Relaxed structures: Fm-3m Ag(111) on P4/mbm RbAlF4(001)

14 cells of Ag(111) on 4 of RbAlF4(001), with [1-21] along [100]; the film is strained by +1.5% and +0.4% in the plane and −0.6% along its normal. The learned potential PET-MAD placed the film on the substrate, for up to three pairs of terminations. DFT then relaxed up to 6 Å on each side of the interface, with the rest of the substrate held and the rest of the film rigid, and the same atoms of each slab alone.

The interface (Ag70Al24F96Rb24), relaxed in r2SCAN+rVV10:
214
Lattice="5.0745 0 0 0 20.298 0 0 0 44.8" pbc="T T F"
Rb 5.069 2.533 7.223
Rb 5.069 7.608 7.223
Rb 5.069 12.682 7.223
Rb 5.069 17.757 7.223
F 2.532 2.54 8.021
F 5.064 5.07 8.021
F 2.532 7.615 8.021
F 5.064 10.145 8.021
F 2.532 12.689 8.021
F 5.064 15.219 8.021
F 2.532 17.764 8.021
F 5.064 20.294 8.021
Al 5.068 -0.001 9.79
F 1.499 1.03 9.789
F 4.051 1.52 9.786
Al 2.531 2.537 9.79
F 1.009 3.552 9.789
F 3.562 4.043 9.8
Al 5.068 5.074 9.79
F 1.499 6.105 9.789
F 4.051 6.595 9.786
Al 2.531 7.612 9.79
F 1.009 8.627 9.789
F 3.562 9.117 9.8
Al 5.068 10.148 9.79
F 1.499 11.18 9.789
F 4.051 11.669 9.786
Al 2.531 12.686 9.79
F 1.009 13.701 9.789
F 3.562 14.192 9.8
Al 5.068 15.223 9.79
F 1.499 16.254 9.789
F 4.051 16.743 9.786
Al 2.531 17.761 9.79
F 1.009 18.776 9.789
F 3.562 19.266 9.8
F 5.071 0.003 11.551
F 2.53 2.534 11.552
F 5.071 5.077 11.551
F 2.53 7.608 11.552
F 5.071 10.152 11.551
F 2.53 12.683 11.552
F 5.071 15.226 11.551
F 2.53 17.757 11.552
Rb 2.537 0 12.938
Rb 0 2.537 12.938
Rb 2.537 5.074 12.938
Rb 0 7.612 12.938
Rb 2.537 10.149 12.938
Rb 0 12.686 12.938
Rb 2.537 15.223 12.938
Rb 0 17.761 12.938
F 0 0 14.292
F 2.537 2.537 14.292
F 0 5.074 14.292
F 2.537 7.612 14.292
F 0 10.149 14.292
F 2.537 12.686 14.292
F 0 15.223 14.292
F 2.537 17.761 14.292
Al 0 0 16.055
F 1.515 1.022 16.055
F 4.053 1.515 16.055
Al 2.537 2.537 16.055
F 1.022 3.559 16.055
F 3.559 4.053 16.055
Al 0 5.074 16.055
F 1.515 6.096 16.055
F 4.053 6.59 16.055
Al 2.537 7.612 16.055
F 1.022 8.634 16.055
F 3.559 9.127 16.055
Al 0 10.149 16.055
F 1.515 11.171 16.055
F 4.053 11.664 16.055
Al 2.537 12.686 16.055
F 1.022 13.708 16.055
F 3.559 14.201 16.055
Al 0 15.223 16.055
F 1.515 16.245 16.055
F 4.053 16.739 16.055
Al 2.537 17.761 16.055
F 1.022 18.783 16.055
F 3.559 19.276 16.055
F 0 0 17.817
F 2.537 2.537 17.817
F 0 5.074 17.817
F 2.537 7.612 17.817
F 0 10.149 17.817
F 2.537 12.686 17.817
F 0 15.223 17.817
F 2.537 17.761 17.817
Rb 2.537 0 19.171
Rb 0 2.537 19.171
Rb 2.537 5.074 19.171
Rb 0 7.612 19.171
Rb 2.537 10.149 19.171
Rb 0 12.686 19.171
Rb 2.537 15.223 19.171
Rb 0 17.761 19.171
F 5.071 0.002 20.539
F 2.539 2.534 20.538
F 5.072 5.076 20.537
F 2.535 7.612 20.539
F -0.001 10.148 20.539
F 2.536 12.688 20.54
F 5.072 15.223 20.54
F 2.539 17.759 20.539
Al -0.001 -0.001 22.303
F 1.524 1.012 22.295
F 4.042 1.505 22.294
Al 2.536 2.537 22.302
F 1.03 3.568 22.283
F 3.548 4.061 22.294
Al 5.073 5.074 22.301
F 1.523 6.087 22.296
F 4.042 6.58 22.288
Al 2.536 7.611 22.303
F 1.03 8.642 22.29
F 3.549 9.135 22.297
Al 5.073 10.149 22.303
F 1.522 11.162 22.297
F 4.043 11.655 22.288
Al 2.536 12.686 22.304
F 1.03 13.716 22.291
F 3.551 14.209 22.3
Al 0 15.223 22.305
F 1.523 16.237 22.297
F 4.043 16.729 22.294
Al 2.537 17.761 22.303
F 1.03 18.791 22.284
F 3.55 19.285 22.298
F 2.534 2.539 24.065
F 5.074 5.072 24.065
F 2.537 7.611 24.065
F 5.072 10.15 24.066
F 2.537 12.684 24.067
F 0.001 15.223 24.068
F 2.532 17.762 24.067
F 0.002 20.294 24.067
Rb 2.54 0.002 24.848
Rb 2.536 5.075 24.849
Rb 2.534 10.147 24.849
Rb 2.539 15.223 24.846
Ag 4.57 2.119 28.194
Ag 2.033 3.564 28.224
Ag 4.576 5.019 28.209
Ag 2.033 6.473 28.228
Ag 4.57 7.919 28.194
Ag 2.03 9.365 28.249
Ag 4.575 10.819 28.206
Ag 2.034 12.271 28.206
Ag 4.571 13.718 28.199
Ag 4.572 16.617 28.2
Ag 2.034 18.066 28.204
Ag 4.574 19.517 28.205
Ag 2.03 0.672 28.252
Ag 2.029 15.168 28.261
Ag 3.728 0.67 30.535
Ag 1.178 2.122 30.541
Ag 3.723 3.568 30.53
Ag 1.184 5.018 30.537
Ag 3.724 6.47 30.531
Ag 1.178 7.916 30.541
Ag 3.727 9.367 30.534
Ag 1.182 10.823 30.537
Ag 3.719 12.268 30.527
Ag 1.179 13.711 30.54
Ag 3.729 15.168 30.536
Ag 1.18 16.624 30.539
Ag 3.719 18.067 30.527
Ag 1.182 19.512 30.538
Ag 0.318 0.669 32.858
Ag 2.855 2.119 32.858
Ag 0.318 3.569 32.858
Ag 2.855 5.019 32.858
Ag 0.318 6.468 32.858
Ag 2.855 7.918 32.858
Ag 0.318 9.368 32.858
Ag 2.855 10.818 32.858
Ag 0.318 12.268 32.858
Ag 2.855 13.718 32.858
Ag 0.318 15.168 32.858
Ag 2.855 16.617 32.858
Ag 0.318 18.067 32.858
Ag 2.855 19.517 32.858
Ag 2.006 0.666 35.191
Ag 4.543 2.115 35.191
Ag 2.006 3.565 35.191
Ag 4.543 5.015 35.191
Ag 2.006 6.465 35.191
Ag 4.543 7.915 35.191
Ag 2.006 9.365 35.191
Ag 4.543 10.815 35.191
Ag 2.006 12.264 35.191
Ag 4.543 13.714 35.191
Ag 2.006 15.164 35.191
Ag 4.543 16.614 35.191
Ag 2.006 18.064 35.191
Ag 4.543 19.514 35.191
Ag 3.694 0.669 37.532
Ag 1.157 2.119 37.532
Ag 3.694 3.568 37.532
Ag 1.157 5.018 37.532
Ag 3.694 6.468 37.532
Ag 1.157 7.918 37.532
Ag 3.694 9.368 37.532
Ag 1.157 10.818 37.532
Ag 3.694 12.268 37.532
Ag 1.157 13.717 37.532
Ag 3.694 15.167 37.532
Ag 1.157 16.617 37.532
Ag 3.694 18.067 37.532
Ag 1.157 19.517 37.532

The strained slab of Fm-3m Ag(111) alone (Ag70), relaxed in r2SCAN+rVV10:
70
Lattice="5.0745 0 0 0 20.298 0 0 0 22.4" pbc="T T F"
Ag 2.034 0.671 6.533
Ag 4.571 2.121 6.532
Ag 2.035 3.57 6.531
Ag 4.572 5.022 6.53
Ag 2.035 6.472 6.531
Ag 4.573 7.919 6.53
Ag 2.035 9.374 6.529
Ag 4.565 10.816 6.531
Ag 2.027 12.272 6.531
Ag 4.566 13.719 6.53
Ag 2.031 15.17 6.531
Ag 4.569 16.62 6.529
Ag 2.031 18.069 6.532
Ag 4.569 19.52 6.531
Ag 3.716 0.668 8.872
Ag 1.179 2.119 8.872
Ag 3.715 3.57 8.871
Ag 1.178 5.018 8.871
Ag 3.716 6.468 8.871
Ag 1.18 7.919 8.871
Ag 3.716 9.367 8.873
Ag 1.178 10.818 8.87
Ag 3.713 12.267 8.871
Ag 1.176 13.718 8.872
Ag 3.713 15.167 8.87
Ag 1.176 16.617 8.871
Ag 3.714 18.065 8.871
Ag 1.179 19.518 8.872
Ag 0.317 0.668 11.198
Ag 2.854 2.118 11.198
Ag 0.317 3.568 11.198
Ag 2.854 5.018 11.198
Ag 0.317 6.468 11.198
Ag 2.854 7.918 11.198
Ag 0.317 9.367 11.198
Ag 2.854 10.817 11.198
Ag 0.317 12.267 11.198
Ag 2.854 13.717 11.198
Ag 0.317 15.167 11.198
Ag 2.854 16.617 11.198
Ag 0.317 18.067 11.198
Ag 2.854 19.516 11.198
Ag 2.006 0.665 13.531
Ag 4.543 2.115 13.531
Ag 2.006 3.565 13.531
Ag 4.543 5.014 13.531
Ag 2.006 6.464 13.531
Ag 4.543 7.914 13.531
Ag 2.006 9.364 13.531
Ag 4.543 10.814 13.531
Ag 2.006 12.264 13.531
Ag 4.543 13.714 13.531
Ag 2.006 15.164 13.531
Ag 4.543 16.613 13.531
Ag 2.006 18.063 13.531
Ag 4.543 19.513 13.531
Ag 3.694 0.668 15.871
Ag 1.157 2.118 15.871
Ag 3.694 3.568 15.871
Ag 1.157 5.018 15.871
Ag 3.694 6.467 15.871
Ag 1.157 7.917 15.871
Ag 3.694 9.367 15.871
Ag 1.157 10.817 15.871
Ag 3.694 12.267 15.871
Ag 1.157 13.717 15.871
Ag 3.694 15.166 15.871
Ag 1.157 16.616 15.871
Ag 3.694 18.066 15.871
Ag 1.157 19.516 15.871
